Relaxed structures from a DFT study of the reaction H* + H* → H2(g) (recombinative desorption) at neighbouring atoms of two dimers in one row (Si-H and Si-H) on H-covered Si(001)-2×1, with one Ge atom just under the site

They can include metastable forms and reference structures, such as a clean host or a free molecule. Learned potentials proposed many of the starting structures, and made any amorphous part.

A slab (GeH48Si111), relaxed in r2SCAN+rVV10 with the first 64 atoms held:
160
Lattice="15.3748 0 0 0 15.3748 0 0 0 25" pbc="T T F"
H 1.922 0.789 6
H 5.766 0.789 6
H 9.609 0.789 6
H 13.453 0.789 6
H 1.922 3.055 6
H 5.766 3.055 6
H 9.609 3.055 6
H 13.453 3.055 6
H 1.922 4.633 6
H 5.766 4.633 6
H 9.609 4.633 6
H 13.453 4.633 6
H 1.922 6.899 6
H 5.766 6.899 6
H 9.609 6.899 6
H 13.453 6.899 6
H 1.922 8.476 6
H 5.766 8.476 6
H 9.609 8.476 6
H 13.453 8.476 6
H 1.922 10.742 6
H 5.766 10.742 6
H 9.609 10.742 6
H 13.453 10.742 6
H 1.922 12.32 6
H 5.766 12.32 6
H 9.609 12.32 6
H 13.453 12.32 6
H 1.922 14.586 6
H 5.766 14.586 6
H 9.609 14.586 6
H 13.453 14.586 6
Si 1.922 1.922 6.968
Si 5.766 1.922 6.968
Si 9.609 1.922 6.968
Si 13.453 1.922 6.968
Si 1.922 5.766 6.968
Si 5.766 5.766 6.968
Si 9.609 5.766 6.968
Si 13.453 5.766 6.968
Si 1.922 9.609 6.968
Si 5.766 9.609 6.968
Si 9.609 9.609 6.968
Si 13.453 9.609 6.968
Si 1.922 13.453 6.968
Si 5.766 13.453 6.968
Si 9.609 13.453 6.968
Si 13.453 13.453 6.968
Si 0 1.922 8.327
Si 3.844 1.922 8.327
Si 7.687 1.922 8.327
Si 11.531 1.922 8.327
Si 0 5.766 8.327
Si 3.844 5.766 8.327
Si 7.687 5.766 8.327
Si 11.531 5.766 8.327
Si 0 9.609 8.327
Si 3.844 9.609 8.327
Si 7.687 9.609 8.327
Si 11.531 9.609 8.327
Si 0 13.453 8.327
Si 3.844 13.453 8.327
Si 7.687 13.453 8.327
Si 11.531 13.453 8.327
Si 3.878 0 9.685
Si 7.655 0 9.685
Si 11.564 0 9.684
Si 15.343 0 9.683
Si 3.874 3.843 9.683
Si 7.654 3.844 9.685
Si 11.563 3.843 9.684
Si 15.34 3.844 9.684
Si 3.874 7.688 9.683
Si 7.654 7.687 9.685
Si 11.564 7.688 9.684
Si 15.341 7.688 9.684
Si 3.878 11.531 9.685
Si 7.655 11.531 9.685
Si 11.564 11.531 9.683
Si 15.343 11.531 9.683
Si 1.923 0 10.958
Si 9.61 0.001 10.958
Si 1.92 3.843 10.957
Si 9.61 3.843 10.96
Si 1.92 7.688 10.957
Si 9.61 7.687 10.96
Si 1.923 11.531 10.958
Si 9.61 11.53 10.958
Si 5.767 0.001 11.128
Si 13.454 -0.001 11.124
Si 5.762 3.841 11.124
Si 13.452 3.844 11.126
Si 5.762 7.69 11.124
Si 13.452 7.687 11.126
Si 5.767 11.53 11.127
Si 13.454 11.532 11.124
Si 1.923 1.922 12.274
Si 9.611 1.922 12.277
Si 1.913 5.765 12.272
Si 9.621 5.766 12.272
Si 1.922 9.609 12.274
Si 9.611 9.609 12.276
Si 1.923 13.453 12.274
Si 9.611 13.453 12.273
Si 5.767 1.923 12.531
Si 13.455 1.92 12.525
Si 5.736 5.765 12.515
Si 13.451 5.766 12.529
Si 5.767 9.608 12.531
Si 13.455 9.611 12.525
Si 5.766 13.453 12.528
Si 13.455 13.453 12.526
Si 0.109 1.921 13.766
Si 3.734 1.922 13.769
Si 7.8 1.915 13.772
Si 11.427 1.919 13.767
Si 0.105 5.765 13.768
Si 3.72 5.765 13.766
Ge 7.778 5.766 13.796
Si 11.423 5.766 13.772
Si 0.109 9.61 13.766
Si 3.734 9.609 13.768
Si 7.8 9.616 13.771
Si 11.427 9.612 13.767
Si 0.11 13.453 13.767
Si 3.735 13.453 13.768
Si 7.799 13.453 13.766
Si 11.424 13.453 13.765
Si 0.718 0 14.987
Si 3.126 0 14.988
Si 0.713 3.843 14.987
Si 3.121 3.843 14.988
Si 8.422 3.81 15.016
Si 10.827 3.838 14.992
Si 0.714 7.688 14.987
Si 3.121 7.688 14.987
Si 8.421 7.721 15.016
Si 10.826 7.693 14.992
Si 0.718 11.531 14.986
Si 3.126 11.531 14.987
Si 8.409 11.537 14.987
Si 10.817 11.533 14.987
Si 8.409 15.369 14.987
Si 10.817 15.373 14.987
H 0.181 0 16.38
H 3.661 0 16.382
H 0.176 3.842 16.38
H 3.658 3.847 16.381
H 7.894 3.803 16.413
H 11.375 3.838 16.381
H 0.177 7.689 16.38
H 3.658 7.684 16.38
H 7.893 7.728 16.412
H 11.374 7.693 16.381
H 0.182 11.53 16.38
H 3.661 11.531 16.381
H 7.873 11.536 16.381
H 11.354 11.534 16.38
H 7.873 15.369 16.381
H 11.353 15.372 16.38
